Relaxed crystal structures

Ti5MoN6 (C2/m), relaxed in PBEsol:
{"group": "C2/m", "cell": {"a": 5.166, "b": 8.95, "c": 5.153, "beta": 109.4}, "sites": [["Ti", "2a", 0, 0, 0], ["Ti", "4g", 0, 0.3377, 0], ["Ti", "4h", 0, 0.166, 0.5], ["Mo", "2d", 0, 0.5, 0.5], ["N", "4i", 0.2432, 0, 0.7535], ["N", "8j", 0.2445, 0.1714, 0.2459]]}

Ti5MoN6 (P3112), relaxed in r2SCAN:
{"group": "P3_112", "cell": {"a": 5.202, "c": 14.676}, "sites": [["Mo", "3a", 0.1068, 0.8932, "1/3"], ["Ti", "3a", 0.4453, 0.5547, "1/3"], ["Ti", "3a", 0.7804, 0.2196, "1/3"], ["Ti", "3b", 0.1053, 0.8947, "5/6"], ["Ti", "3b", 0.4434, 0.5566, "5/6"], ["Ti", "3b", 0.7827, 0.2173, "5/6"], ["N", "6c", 0.1124, 0.2354, 0.4185], ["N", "6c", 0.4514, 0.8885, 0.4178], ["N", "6c", 0.7683, 0.5448, 0.4181]]}
